Relaxed structures from a DFT study of Mg on Ga's site at the Ga core of the 30° Shockley partial in GaAs (F-43m)

They can include metastable forms and reference structures, such as a clean host or a free molecule. Learned potentials proposed many of the starting structures, and made any amorphous part.

The defect in the dipole's cell (As288Ga287Mg, charge -1), relaxed in r2SCAN:
576
Lattice="21.4436 -19.6645 0.9696 20.3312 19.6645 -0.8532 0 0 16.0337" pbc="T T T"
As 12.493 9.398 -0.359
Ga 28.728 10.24 -0.281
As 17.194 6.128 -0.185
Ga 26.455 6.953 -0.185
As 19.49 9.396 -0.165
As 26.429 9.4 -0.198
Ga 14.825 10.209 -0.239
Ga 21.806 10.213 -0.153
As 14.851 12.674 -0.22
As 21.912 2.852 -0.061
Ga 17.25 3.672 -0.118
Ga 24.21 3.674 -0.075
As 24.153 6.126 -0.139
Ga 19.511 6.94 -0.147
As 21.812 12.667 -0.124
Ga 17.184 13.482 -0.141
Ga 24.126 13.491 -0.145
As 17.246 15.938 -0.065
As 24.158 15.943 -0.074
Ga 15.158 0.391 0.041
Ga 19.579 16.774 -0.029
As 12.896 -0.437 0.066
Ga 22.037 0.401 0.054
Ga 12.953 -2.89 0.264
Ga 26.836 -2.876 0.263
As 29.285 -6.953 0.413
As 31.619 -3.612 0.421
Ga 10.731 -6.249 0.47
Ga 31.612 -6.093 0.508
As 10.717 -3.844 0.473
As 8.399 -6.995 0.604
Ga 6.132 -2.872 0.738
Ga 33.974 -2.804 0.815
As 6.215 -0.41 0.928
Ga 3.959 0.419 0.967
As 41.195 -0.425 1.09
As 34.076 -0.33 1.101
Ga 38.92 0.421 1.136
As 4.229 2.874 1.206
Ga 6.598 3.662 1.288
As 6.643 6.129 1.378
Ga 34.485 3.751 1.477
As 34.528 6.191 1.523
Ga 8.988 6.916 1.552
Ga 11.327 10.241 1.62
As 11.416 2.791 1.675
As 32.171 3.027 1.672
As 13.687 6.118 1.719
Ga 29.887 7.043 1.708
As 29.887 9.468 1.714
Ga 13.729 3.654 1.79
As 27.614 6.146 1.815
Ga 16.011 6.936 1.803
As 16 9.396 1.778
As 22.963 9.392 1.849
Ga 18.325 10.21 1.836
Ga 25.271 10.213 1.816
As 25.267 12.659 1.844
As 9.514 -0.612 1.946
As 18.435 2.855 1.911
As 25.374 2.86 1.939
Ga 20.741 3.671 1.931
Ga 27.668 3.691 1.875
As 20.681 6.124 1.868
Ga 22.991 6.941 1.865
As 18.341 12.667 1.864
Ga 20.663 13.488 1.889
As 29.997 -0.415 2.016
Ga 11.703 0.357 2.048
As 20.712 15.943 1.965
Ga 23.033 16.778 1.954
As 16.295 -0.417 2.082
As 23.189 -0.424 2.084
Ga 18.584 0.405 2.059
Ga 25.469 0.408 2.075
As 18.731 -16.783 2.188
Ga 21.049 -15.956 2.167
As 21.111 -13.501 2.247
As 21.037 -3.689 2.196
Ga 16.403 -2.868 2.204
Ga 23.344 -2.876 2.208
Ga 16.501 -12.662 2.3
Ga 23.434 -12.687 2.264
As 16.504 -10.215 2.328
As 23.451 -10.23 2.292
Ga 18.814 -9.403 2.287
Ga 25.776 -9.422 2.341
As 18.789 -6.953 2.271
As 25.763 -6.964 2.315
Ga 14.159 -6.144 2.337
Ga 21.098 -6.141 2.261
As 14.112 -3.697 2.275
As 28.04 -3.688 2.305
Ga 30.357 -2.831 2.348
Ga 28.086 -6.147 2.389
Ga 32.116 0.684 2.381
As 30.449 -10.268 2.486
Ga 11.88 -9.426 2.46
As 11.87 -6.996 2.479
As 32.788 -6.944 2.542
Ga 9.554 -2.963 2.461
Ga 7.241 -6.186 2.629
Ga 35.126 -6.147 2.734
As 7.253 -3.753 2.695
As 35.176 -3.679 2.8
Ga 37.535 -2.888 2.907
Ga 7.534 0.381 2.93
As 2.825 -0.422 2.961
Ga 0.553 0.42 3.009
As 37.742 -0.428 3.095
Ga 35.463 0.407 3.131
As 7.789 2.828 3.298
As 35.613 2.874 3.432
Ga 33.381 7.003 3.55
Ga 10.167 3.582 3.603
As 10.164 6.071 3.589
As 12.495 9.4 3.649
Ga 31.074 3.864 3.704
As 31.05 6.276 3.693
Ga 12.491 6.922 3.696
Ga 28.731 10.25 3.739
As 14.933 2.846 3.837
As 17.192 6.125 3.824
Ga 26.457 6.959 3.822
As 19.49 9.395 3.844
As 26.431 9.407 3.813
Ga 14.824 10.217 3.765
As 14.846 12.683 3.781
As 28.838 2.869 3.869
Ga 17.248 3.668 3.893
Ga 24.214 3.677 3.934
As 24.155 6.13 3.873
Ga 19.51 6.939 3.863
Ga 21.807 10.213 3.856
As 21.816 12.668 3.885
Ga 17.179 13.488 3.866
Ga 24.131 13.493 3.864
As 17.234 15.946 3.943
As 24.172 15.946 3.935
Ga 28.907 0.392 4.047
As 21.916 2.855 3.951
Ga 19.568 16.776 3.979
As 12.81 -0.44 4.111
As 19.757 -0.417 4.076
As 26.628 -0.422 4.099
Ga 15.099 0.395 4.064
Ga 22.045 0.404 4.077
As 22.19 -16.784 4.161
Ga 17.585 -15.954 4.208
Ga 24.526 -15.959 4.184
As 17.573 -3.687 4.212
As 24.528 -3.694 4.234
Ga 19.872 -2.868 4.19
As 17.643 -13.498 4.286
As 24.59 -13.501 4.269
Ga 19.958 -12.68 4.258
Ga 26.927 -12.697 4.34
As 19.969 -10.225 4.288
Ga 15.35 -9.4 4.343
Ga 22.287 -9.412 4.292
As 15.326 -6.955 4.331
As 22.267 -6.957 4.274
Ga 17.629 -6.136 4.276
Ga 24.586 -6.148 4.304
Ga 12.944 -2.887 4.278
Ga 26.842 -2.87 4.274
As 13.05 -10.23 4.434
As 26.953 -10.231 4.358
As 29.295 -6.942 4.416
As 31.651 -3.591 4.415
Ga 29.287 -9.42 4.464
Ga 10.699 -6.162 4.485
Ga 31.623 -6.079 4.508
As 10.664 -3.721 4.489
As 8.392 -6.98 4.62
Ga 6.161 -2.896 4.743
Ga 34.034 -2.858 4.817
As 6.309 -0.434 4.896
Ga 32.25 0.658 4.879
Ga 4.028 0.412 4.959
As 41.153 -0.422 5.101
Ga 38.872 0.421 5.143
As 34.382 -0.431 5.176
As 4.242 2.872 5.21
Ga 6.604 3.668 5.289
As 6.646 6.134 5.381
Ga 34.515 3.773 5.461
As 34.542 6.205 5.53
As 32.236 2.985 5.645
Ga 8.991 6.916 5.56
Ga 11.327 10.243 5.626
As 11.396 2.794 5.683
As 13.681 6.113 5.73
Ga 29.901 7.021 5.723
As 29.893 9.451 5.728
Ga 13.721 3.646 5.804
As 27.619 6.146 5.821
Ga 16.007 6.935 5.81
As 15.997 9.397 5.782
Ga 18.322 10.211 5.843
Ga 25.27 10.211 5.827
As 18.437 2.857 5.92
As 25.382 2.858 5.947
Ga 20.743 3.673 5.94
Ga 27.671 3.693 5.854
As 20.68 6.125 5.877
Ga 22.99 6.942 5.874
As 22.961 9.392 5.859
As 18.339 12.669 5.869
As 25.264 12.656 5.857
Ga 20.662 13.49 5.895
As 30.259 -0.348 6.012
As 20.712 15.946 5.968
Ga 23.034 16.782 5.958
As 16.305 -0.42 6.068
As 23.214 -0.42 6.102
Ga 11.592 0.361 6.088
Ga 18.589 0.406 6.058
Ga 25.505 0.407 6.093
As 18.722 -16.783 6.194
Ga 21.044 -15.955 6.175
As 21.045 -3.684 6.208
Ga 16.404 -2.871 6.206
Ga 23.355 -2.871 6.219
As 21.109 -13.499 6.254
Ga 16.514 -12.655 6.306
Ga 23.433 -12.68 6.272
As 16.509 -10.21 6.337
As 23.455 -10.223 6.299
Ga 18.819 -9.398 6.297
Ga 25.783 -9.413 6.349
As 25.778 -6.951 6.322
As 18.793 -6.949 6.282
Ga 14.161 -6.149 6.339
Ga 21.103 -6.136 6.271
As 14.114 -3.702 6.277
As 28.076 -3.664 6.305
Ga 30.397 -2.793 6.337
Ga 11.883 -9.434 6.447
Ga 28.105 -6.129 6.393
As 30.45 -10.267 6.494
As 11.871 -7.004 6.451
As 32.789 -6.941 6.548
Ga 7.237 -6.189 6.65
Ga 9.539 -2.969 6.556
As 7.24 -3.758 6.727
Ga 35.132 -6.166 6.754
As 35.186 -3.704 6.83
Ga 37.538 -2.888 6.93
As 2.838 -0.417 6.941
As 9.574 -0.604 7.013
Ga 0.559 0.42 6.995
Ga 7.397 0.395 6.96
As 37.751 -0.427 7.151
Ga 35.494 0.46 7.184
As 7.766 2.831 7.307
As 35.624 2.908 7.44
Ga 10.156 3.572 7.62
As 10.158 6.064 7.6
Ga 33.386 7.005 7.556
Ga 31.081 3.763 7.671
As 31.079 6.201 7.693
Ga 12.486 6.921 7.705
As 12.492 9.4 7.658
Ga 28.73 10.235 7.748
As 14.94 2.843 7.844
As 17.191 6.13 7.832
Ga 26.458 6.949 7.831
As 26.431 9.397 7.821
Ga 14.826 10.206 7.776
As 14.852 12.669 7.796
As 28.826 2.892 7.877
Ga 17.247 3.674 7.899
Ga 24.218 3.676 7.941
As 24.155 6.127 7.881
Ga 19.509 6.943 7.87
As 19.487 9.397 7.852
Ga 21.804 10.215 7.864
As 21.81 12.669 7.894
Ga 17.183 13.484 7.876
Ga 24.124 13.493 7.873
As 24.156 15.945 7.944
Ga 29.032 0.452 7.996
As 21.918 2.853 7.959
As 17.244 15.943 7.955
Ga 19.578 16.776 7.99
As 12.892 -0.438 8.084
As 19.75 -0.415 8.086
As 26.737 -0.412 8.091
Ga 15.154 0.391 8.059
Ga 22.047 0.402 8.086
As 22.19 -16.783 8.166
Ga 24.528 -15.961 8.187
Ga 17.603 -15.944 8.222
As 17.567 -3.684 8.221
As 24.553 -3.681 8.241
Ga 19.868 -2.866 8.197
As 17.649 -13.491 8.297
As 24.591 -13.502 8.273
Ga 19.964 -12.675 8.268
Ga 26.929 -12.701 8.347
As 19.976 -10.22 8.297
Ga 22.293 -9.405 8.3
As 15.32 -6.956 8.34
As 22.278 -6.95 8.281
Ga 17.624 -6.134 8.284
Ga 24.599 -6.138 8.311
Ga 12.951 -2.891 8.282
Ga 26.876 -2.865 8.279
As 13.04 -10.222 8.442
As 26.953 -10.234 8.366
Ga 15.346 -9.401 8.351
As 29.293 -6.942 8.426
As 31.635 -3.602 8.425
Ga 29.286 -9.42 8.472
Ga 10.73 -6.251 8.488
Ga 31.623 -6.092 8.52
As 10.716 -3.846 8.491
As 8.4 -6.999 8.628
Ga 6.13 -2.869 8.757
Ga 34.001 -2.888 8.826
As 6.211 -0.408 8.945
Ga 3.955 0.42 8.984
As 34.297 -0.425 9.149
As 41.196 -0.424 9.112
Ga 38.923 0.424 9.158
As 4.227 2.875 9.222
Ga 6.596 3.662 9.304
As 6.642 6.13 9.394
Ga 34.551 3.775 9.49
As 34.541 6.207 9.542
Ga 8.987 6.916 9.568
Ga 11.325 10.242 9.637
Ga 32.237 0.66 9.657
As 11.415 2.791 9.692
As 32.232 3.042 9.71
As 13.685 6.119 9.736
Ga 29.918 6.989 9.721
As 29.9 9.428 9.727
Ga 13.727 3.655 9.807
As 27.626 6.142 9.83
Ga 16.009 6.938 9.82
As 15.997 9.398 9.797
Ga 25.27 10.212 9.832
As 18.433 2.856 9.926
Ga 20.74 3.673 9.945
Ga 27.671 3.693 9.891
As 20.679 6.126 9.883
Ga 22.988 6.943 9.881
As 22.961 9.394 9.865
Ga 18.322 10.211 9.853
As 18.338 12.668 9.882
As 25.266 12.659 9.86
Ga 20.66 13.489 9.907
As 9.512 -0.612 9.963
As 25.386 2.854 9.952
As 20.71 15.944 9.984
Ga 23.031 16.779 9.972
As 16.291 -0.418 10.097
As 23.247 -0.417 10.093
As 30.149 -0.406 10.109
Ga 11.701 0.357 10.065
Ga 18.578 0.405 10.073
Ga 25.553 0.404 10.084
As 18.73 -16.779 10.21
Ga 21.05 -15.953 10.185
As 21.05 -3.682 10.21
Ga 16.401 -2.869 10.22
Ga 23.36 -2.869 10.222
As 21.113 -13.497 10.264
Ga 16.517 -12.654 10.318
Ga 23.437 -12.682 10.28
As 16.51 -10.21 10.345
As 23.456 -10.224 10.308
Ga 18.82 -9.398 10.304
As 25.777 -6.952 10.332
As 18.795 -6.948 10.287
Ga 21.106 -6.134 10.276
As 14.111 -3.7 10.291
As 28.077 -3.671 10.326
Ga 25.783 -9.414 10.358
Ga 14.158 -6.148 10.352
Ga 28.104 -6.137 10.408
Ga 30.421 -2.864 10.398
As 30.448 -10.267 10.502
Ga 11.883 -9.436 10.473
As 11.87 -7.005 10.493
Ga 9.553 -2.963 10.477
As 32.785 -6.942 10.564
Ga 7.24 -6.184 10.647
As 7.252 -3.751 10.712
Ga 35.129 -6.17 10.759
As 35.181 -3.71 10.833
Ga 37.53 -2.888 10.93
Ga 7.532 0.383 10.946
As 2.824 -0.421 10.98
Ga 0.552 0.42 11.03
As 37.738 -0.423 11.124
Ga 35.479 0.462 11.213
As 7.789 2.829 11.314
As 35.615 2.915 11.483
Ga 10.166 3.582 11.62
As 10.163 6.071 11.605
Ga 33.387 6.996 11.577
As 31.075 6.205 11.713
Ga 12.49 6.922 11.713
As 12.493 9.401 11.667
Ga 28.737 10.238 11.744
Ga 31.069 3.772 11.789
As 17.19 6.125 11.841
Ga 26.459 6.956 11.838
As 26.433 9.404 11.825
Ga 14.823 10.215 11.788
As 14.843 12.681 11.812
As 14.932 2.846 11.853
As 28.817 2.88 11.907
Ga 17.246 3.669 11.908
Ga 24.214 3.677 11.946
As 24.157 6.129 11.884
Ga 19.508 6.94 11.879
As 19.488 9.395 11.86
Ga 21.805 10.214 11.872
As 21.815 12.668 11.901
Ga 17.177 13.487 11.885
Ga 24.131 13.493 11.88
As 21.916 2.854 11.96
As 17.23 15.946 11.963
As 24.172 15.946 11.951
Ga 19.565 16.776 11.999
As 12.808 -0.442 12.127
As 19.762 -0.416 12.08
As 26.715 -0.416 12.117
Ga 15.096 0.395 12.079
Ga 22.054 0.402 12.07
Ga 29.011 0.442 12.141
As 22.188 -16.783 12.18
Ga 24.525 -15.959 12.201
Ga 17.595 -15.944 12.236
As 17.574 -3.688 12.226
As 24.541 -3.687 12.247
Ga 19.873 -2.867 12.201
As 17.649 -13.489 12.309
As 24.589 -13.502 12.286
Ga 19.963 -12.675 12.277
As 19.973 -10.22 12.305
Ga 22.29 -9.408 12.308
As 15.326 -6.958 12.347
As 22.272 -6.952 12.289
Ga 17.629 -6.137 12.291
Ga 24.592 -6.144 12.319
Ga 12.943 -2.889 12.293
Ga 26.86 -2.871 12.295
Ga 26.926 -12.699 12.356
As 26.951 -10.234 12.375
Ga 15.35 -9.403 12.36
As 29.293 -6.947 12.439
As 13.048 -10.236 12.45
Ga 29.286 -9.423 12.482
Ga 10.699 -6.167 12.498
Ga 31.621 -6.082 12.537
As 10.664 -3.725 12.503
As 31.658 -3.598 12.476
As 8.394 -6.989 12.629
Ga 6.16 -2.894 12.759
Ga 34.055 -2.84 12.841
As 6.31 -0.433 12.913
Ga 4.029 0.413 12.976
As 34.262 -0.411 13.106
As 41.151 -0.423 13.124
Ga 38.867 0.418 13.17
As 4.242 2.872 13.226
Ga 6.604 3.667 13.306
As 6.645 6.133 13.398
Ga 34.489 3.806 13.527
As 34.549 6.23 13.563
Ga 8.99 6.915 13.577
Ga 11.325 10.241 13.646
As 11.396 2.794 13.699
As 32.23 3 13.746
As 13.681 6.113 13.746
Ga 29.905 7.011 13.729
As 29.893 9.445 13.731
Ga 13.722 3.645 13.82
As 27.617 6.149 13.836
Ga 16.007 6.934 13.828
As 15.997 9.395 13.803
Ga 25.271 10.21 13.84
As 18.437 2.856 13.933
Ga 27.652 3.7 13.91
As 20.681 6.124 13.891
Ga 22.99 6.94 13.888
As 22.962 9.391 13.873
Ga 18.323 10.209 13.86
As 18.34 12.667 13.886
As 25.265 12.656 13.871
Ga 20.663 13.488 13.912
As 25.368 2.856 13.959
Ga 20.743 3.671 13.952
As 20.714 15.944 13.985
Ga 23.035 16.781 13.974
As 16.307 -0.42 14.079
As 23.201 -0.423 14.095
Ga 11.594 0.361 14.104
Ga 18.591 0.405 14.065
Ga 25.489 0.403 14.078
As 18.722 -16.786 14.22
Ga 21.043 -15.958 14.195
As 21.041 -3.685 14.22
Ga 16.404 -2.871 14.22
Ga 23.35 -2.874 14.229
As 30.127 -0.418 14.172
As 21.106 -13.503 14.273
Ga 23.429 -12.687 14.29
Ga 16.52 -12.643 14.33
As 23.448 -10.231 14.317
Ga 18.821 -9.394 14.314
As 25.76 -6.97 14.341
As 18.792 -6.946 14.298
Ga 21.102 -6.136 14.286
As 14.115 -3.703 14.292
As 28.038 -3.706 14.333
As 16.512 -10.201 14.357
Ga 25.773 -9.426 14.367
Ga 28.083 -6.159 14.416
Ga 14.161 -6.149 14.355
Ga 30.344 -2.841 14.394
As 30.449 -10.269 14.512
Ga 11.881 -9.435 14.464
As 11.871 -7.004 14.466
Mg 32.41 0.59 14.53
As 32.784 -6.945 14.574
Ga 9.54 -2.971 14.571
Ga 7.238 -6.191 14.659
As 7.241 -3.759 14.74
Ga 35.122 -6.154 14.78
As 35.167 -3.691 14.869
Ga 37.523 -2.899 14.95
As 9.575 -0.605 15.026
As 2.842 -0.418 14.957
Ga 0.563 0.418 15.012
Ga 7.399 0.395 14.977
As 37.733 -0.439 15.174
Ga 35.468 0.42 15.152
As 7.767 2.831 15.323
As 35.614 2.887 15.469
Ga 10.157 3.572 15.637
As 10.158 6.064 15.617
Ga 33.371 7.016 15.585
Ga 31.056 3.834 15.706
As 31.049 6.256 15.734
Ga 12.486 6.919 15.722
As 14.942 2.842 15.861
As 28.81 2.88 15.9
Ga 28.854 0.411 16.036
As 19.744 -0.417 16.095
As 26.595 -0.429 16.119
As 22.192 -16.785 16.184
Ga 17.587 -15.951 16.242
Ga 24.53 -15.963 16.205
As 17.566 -3.684 16.237
Ga 19.866 -2.868 16.212
As 17.644 -13.496 16.317
As 24.59 -13.505 16.29
Ga 19.958 -12.68 16.287
As 19.97 -10.226 16.314
Ga 22.286 -9.414 16.318
As 22.265 -6.96 16.299
Ga 24.582 -6.152 16.329
Ga 17.624 -6.134 16.301
As 24.523 -3.698 16.258
Ga 26.928 -12.705 16.365
As 26.949 -10.24 16.384
Ga 15.344 -9.397 16.371
As 15.319 -6.952 16.358
As 13.037 -10.212 16.464
Ga 29.282 -9.427 16.491
